Relaxed structures: R-3m MgB9N(0001) on R-3 ZnPdF6(01-12)

2 cells of MgB9N(0001) on 2 of ZnPdF6(01-12), with [1-210] along [01-1-1]; the film is strained by +2.6% and −2.4% in the plane and +0.1% along its normal. The learned potential PET-MAD placed the film on the substrate, for up to three pairs of terminations. DFT then relaxed up to 6 Å on each side of the interface, with the rest of the substrate held and the rest of the film rigid, and the same atoms of each slab alone.

The interface (108 B, 72 F, 12 Mg, 12 N, 12 Pd and 12 Zn atoms), relaxed in r2SCAN+rVV10:
228
Lattice="0 5.3466 0 -9.7287 0 0 0 0 56" pbc="T T F"
F -9.03 2.516 7.039
F -4.166 2.516 7.039
F -5.747 0.674 8.182
F -0.883 0.674 8.182
F -6.421 3.334 8.194
F -1.557 3.334 8.194
Pd -4.878 2.309 8.743
Pd -0.013 2.309 8.743
Zn -7.228 4.956 8.936
Zn -2.364 4.956 8.936
F -8.198 1.282 9.268
F -3.334 1.282 9.268
F -8.896 3.961 9.28
F -4.032 3.961 9.28
F -5.618 2.07 10.556
F -0.754 2.07 10.556
F -6.476 4.756 10.728
F -1.612 4.756 10.728
F -8.836 0.148 11.842
F -3.971 0.148 11.842
F -8.098 2.868 11.868
F -3.234 2.868 11.868
Zn -4.877 1.846 12.406
Zn -0.013 1.846 12.406
Pd -7.293 4.516 12.449
Pd -2.428 4.516 12.449
F -6.501 0.827 12.998
F -1.636 0.827 12.998
F -5.733 3.555 13.014
F -0.869 3.555 13.014
F -8.064 4.279 14.187
F -3.2 4.279 14.187
F -8.961 1.618 14.279
F -4.097 1.618 14.279
F -6.428 2.342 15.452
F -1.563 2.342 15.452
F -5.66 5.07 15.468
F -0.796 5.07 15.468
Pd -4.864 1.382 16.025
Pd 0 1.382 16.025
Zn -7.296 4.055 16.025
Zn -2.432 4.055 16.025
F -8.166 0.421 16.599
F -3.301 0.421 16.599
F -8.933 3.04 16.583
F -4.069 3.04 16.583
F -5.632 1.145 17.771
F -0.767 1.145 17.771
F -6.529 3.83 17.863
F -1.665 3.83 17.863
F -8.86 4.555 19.036
F -3.995 4.555 19.036
F -8.092 1.936 19.052
F -3.228 1.936 19.052
Zn -4.864 0.921 19.61
Zn 0 0.921 19.61
Pd -7.296 3.594 19.61
Pd -2.432 3.594 19.61
F -5.733 2.634 20.183
F -0.869 2.634 20.183
F -6.501 5.253 20.167
F -1.636 5.253 20.167
F -8.961 0.697 21.448
F -4.097 0.697 21.448
F -8.064 3.358 21.356
F -3.2 3.358 21.356
F -6.428 1.421 22.621
F -1.563 1.421 22.621
F -5.66 4.149 22.637
F -0.796 4.149 22.637
Zn -7.203 3.066 23.05
Zn -2.375 3.057 23.096
Pd -4.747 0.392 23.237
Pd -9.581 0.369 23.266
F -8.606 1.945 24.035
F -3.92 2.045 24.011
F -3.226 4.408 24.333
F -7.911 4.319 24.416
F -1.171 2.739 24.904
F -5.492 5.274 24.956
F -0.587 0.015 25.176
Zn -9.186 3.461 25.533
Zn -4.504 3.764 25.812
Pd -1.96 1.3 25.961
F -5.56 2.199 26.341
F -8.239 2.199 26.849
Pd -6.813 0.775 26.933
F -3.06 2.717 26.91
F -2.933 5.297 26.995
F -0.579 3.474 27.279
F -5.504 4.693 27.313
F -8.187 4.766 27.36
Mg -2.156 4.046 28.142
Mg -8.78 3.266 28.472
F -9.68 1.544 29.144
F -4.567 0.847 29.237
F -6.862 2.95 29.203
F -3.84 3.738 29.171
B -0.76 4.477 30.038
B -0.755 0.798 30.073
B -5.151 1.484 30.231
B -4.203 3.03 30.274
B -6.002 3.068 30.263
B -9.042 4.819 30.38
B -1.451 1.714 31.312
B -1.396 3.502 31.324
B -7.762 5.233 31.328
B -6.222 0.792 31.373
B -3.012 2.597 31.404
B -6.211 4.309 31.407
N -8.444 2.576 32.158
N -3.573 5.261 32.22
B -2.792 1.147 32.401
B -7.648 1.355 32.37
B -0.208 2.577 32.363
B -7.647 3.787 32.405
B -2.781 4.041 32.408
B -5.032 5.24 32.428
B -1.061 1.157 33.011
B -1.051 4.013 33.02
B -8.473 5.257 33.021
B -5.923 1.332 33.058
B -3.608 2.579 33.078
B -5.91 3.815 33.083
N -0.248 5.259 33.346
N -5.118 2.571 33.402
B -7.294 0.78 34.068
B -2.416 1.707 34.08
B -0.884 2.577 34.075
B -2.418 3.455 34.08
B -7.293 4.38 34.077
B -5.761 5.254 34.108
B -3.047 0.764 35.321
B -7.92 1.721 35.317
B -9.445 2.579 35.336
B -7.911 3.438 35.321
B -3.055 4.394 35.317
B -4.58 5.252 35.336
Mg -5.152 2.577 35.465
Mg -0.288 5.251 35.465
Mg -1.957 2.581 36.628
Mg -6.821 5.254 36.628
B -4.051 0.762 36.775
B -8.916 1.716 36.772
B -7.391 2.584 36.763
B -8.916 3.435 36.775
B -4.052 4.389 36.772
B -2.527 5.257 36.763
B -9.527 0.782 38.03
B -4.663 1.699 38.033
B -6.213 2.58 38.012
B -4.663 3.455 38.03
B -9.527 4.372 38.033
B -1.349 5.253 38.012
N -1.969 2.581 38.714
N -6.833 5.255 38.714
B -6.035 1.15 39.055
B -1.175 1.339 39.052
B -3.466 2.575 39.057
B -1.171 3.823 39.055
B -6.04 4.012 39.052
B -8.33 5.249 39.057
B -4.308 1.146 39.702
B -9.177 1.335 39.699
B -6.88 2.583 39.697
B -9.172 3.819 39.702
B -4.312 4.008 39.699
B -2.016 5.256 39.697
N -8.378 2.577 40.039
N -3.514 5.25 40.039
B -0.822 0.786 40.721
B -5.683 1.701 40.723
B -4.135 2.58 40.743
B -5.686 3.459 40.721
B -0.818 4.374 40.723
B -8.999 5.254 40.743
B -6.29 0.764 41.981
B -1.434 1.721 41.977
B -2.959 2.579 41.996
B -1.426 3.438 41.981
B -6.298 4.394 41.977
B -7.823 5.252 41.996
Mg -8.395 2.577 42.125
Mg -3.531 5.251 42.125
Mg -5.2 2.581 43.288
Mg -0.335 5.254 43.288
B -7.294 0.762 43.435
B -2.431 1.716 43.432
B -0.905 2.584 43.423
B -2.43 3.435 43.435
B -7.295 4.389 43.432
B -5.77 5.257 43.423
B -3.054 0.783 44.686
B -7.92 1.698 44.687
B -9.46 2.579 44.659
B -7.918 3.456 44.686
B -3.056 4.371 44.687
B -4.596 5.252 44.659
N -5.236 2.577 45.378
N -0.372 5.25 45.378
B -9.298 1.143 45.721
B -4.433 1.338 45.722
B -6.737 2.576 45.736
B -4.434 3.816 45.721
B -9.297 4.011 45.722
B -1.873 5.249 45.736
B -0.412 2.577 46.314
B -5.276 5.25 46.314
B -7.581 1.149 46.357
B -2.716 1.33 46.357
B -2.717 3.823 46.357
B -7.58 4.003 46.357
N -1.914 2.577 46.619
N -6.778 5.25 46.619
B -4.085 0.776 47.423
B -8.947 1.704 47.423
B -7.433 2.577 47.436
B -8.949 3.449 47.423
B -4.083 4.378 47.423
B -2.568 5.25 47.436
B -4.785 1.789 48.549
B -9.65 4.462 48.549
B -9.646 0.691 48.551
B -6.188 2.578 48.578
Mg -1.476 2.572 48.64
B -4.782 3.364 48.551
Mg -6.34 5.245 48.64
B -1.323 5.251 48.578

The strained slab of R-3m MgB9N(0001) alone (108 B, 12 Mg and 12 N atoms), relaxed in r2SCAN+rVV10:
132
Lattice="0 5.3466 0 -9.7287 0 0 0 0 32" pbc="T T F"
B -4.402 3.15 6.631
Mg -3.433 0.473 6.744
B -9.454 0.476 6.834
B -1.147 1.273 6.82
Mg -9.465 3.149 6.754
B -1.146 5.026 6.82
B -5.582 2.242 7.052
B -5.583 4.057 7.052
B -8.146 0.476 7.921
B -6.599 1.367 8.009
B -1.806 2.27 8.015
B -1.805 4.029 8.015
B -6.599 4.932 8.009
B -3.352 3.149 8.067
N -8.819 3.15 8.746
N -3.933 0.476 8.784
B -7.999 1.916 9.023
B -7.998 4.383 9.024
B -5.431 0.477 9.077
B -3.149 1.718 9.098
B -0.588 3.15 9.095
B -3.148 4.581 9.098
B -8.84 0.476 9.645
B -1.427 1.715 9.707
B -6.294 1.912 9.714
B -3.988 3.15 9.734
B -6.293 4.388 9.714
B -1.426 4.585 9.706
N -0.615 0.477 10.021
N -5.494 3.15 10.057
B -6.127 0.477 10.748
B -7.674 1.355 10.712
B -2.794 2.273 10.747
B -2.795 4.027 10.746
B -7.672 4.945 10.713
B -1.259 3.15 10.756
B -4.955 0.475 11.998
B -3.421 1.334 11.983
B -8.294 2.291 11.979
B -0.09 3.149 11.998
B -8.286 4.008 11.983
B -3.43 4.965 11.979
Mg -0.662 0.474 12.127
Mg -5.527 3.147 12.127
Mg -7.195 0.478 13.29
Mg -2.331 3.151 13.29
B -2.901 0.48 13.425
B -4.426 1.332 13.437
B -9.291 2.286 13.434
B -7.766 3.154 13.425
B -9.29 4.005 13.437
B -4.426 4.959 13.434
B -1.723 0.476 14.674
B -0.173 1.352 14.692
B -5.037 2.269 14.694
B -6.588 3.15 14.674
B -5.037 4.025 14.692
B -0.173 4.942 14.694
N -7.207 0.478 15.376
N -2.343 3.151 15.376
B -8.705 0.472 15.72
B -6.41 1.72 15.717
B -1.55 1.909 15.714
B -3.84 3.145 15.72
B -1.546 4.393 15.717
B -6.414 4.582 15.714
B -2.39 0.479 16.359
B -4.682 1.716 16.363
B -9.551 1.905 16.361
B -7.255 3.152 16.359
B -9.546 4.389 16.363
B -4.687 4.578 16.361
N -3.888 0.473 16.701
N -8.752 3.147 16.701
B -9.374 0.477 17.405
B -1.196 1.356 17.383
B -6.057 2.271 17.385
B -4.51 3.15 17.405
B -6.06 4.029 17.383
B -1.193 4.944 17.385
B -6.664 1.334 18.643
B -1.808 2.291 18.64
B -1.8 4.008 18.643
B -6.673 4.965 18.64
B -8.197 0.475 18.658
B -3.333 3.149 18.658
Mg -3.905 0.474 18.787
Mg -8.77 3.147 18.787
Mg -0.71 0.478 19.95
Mg -5.574 3.151 19.95
B -6.144 0.48 20.085
B -7.669 1.332 20.097
B -2.805 2.286 20.095
B -1.28 3.154 20.085
B -2.804 4.005 20.097
B -7.669 4.959 20.095
B -4.97 0.476 21.321
B -3.429 1.353 21.348
B -8.295 2.268 21.349
B -0.105 3.149 21.321
B -8.293 4.026 21.348
B -3.43 4.941 21.349
N -0.747 0.473 22.04
N -5.611 3.147 22.04
B -2.247 0.473 22.398
B -9.673 1.713 22.383
B -4.807 1.908 22.384
B -7.111 3.146 22.398
B -4.808 4.386 22.383
B -9.672 4.581 22.384
B -5.65 0.473 22.976
B -7.956 1.719 23.019
B -3.09 1.9 23.019
B -0.786 3.147 22.976
B -3.091 4.393 23.019
B -7.954 4.573 23.019
N -7.153 0.473 23.281
N -2.288 3.147 23.281
B -2.943 0.473 24.098
B -4.459 1.346 24.085
B -9.322 2.274 24.085
B -7.807 3.147 24.098
B -9.323 4.019 24.085
B -4.457 4.948 24.085
B -1.698 0.474 25.24
B -0.292 1.261 25.213
B -5.16 2.359 25.211
B -6.562 3.148 25.24
B -5.156 3.934 25.213
B -0.295 5.032 25.211
Mg -6.714 0.468 25.302
Mg -1.85 3.142 25.302
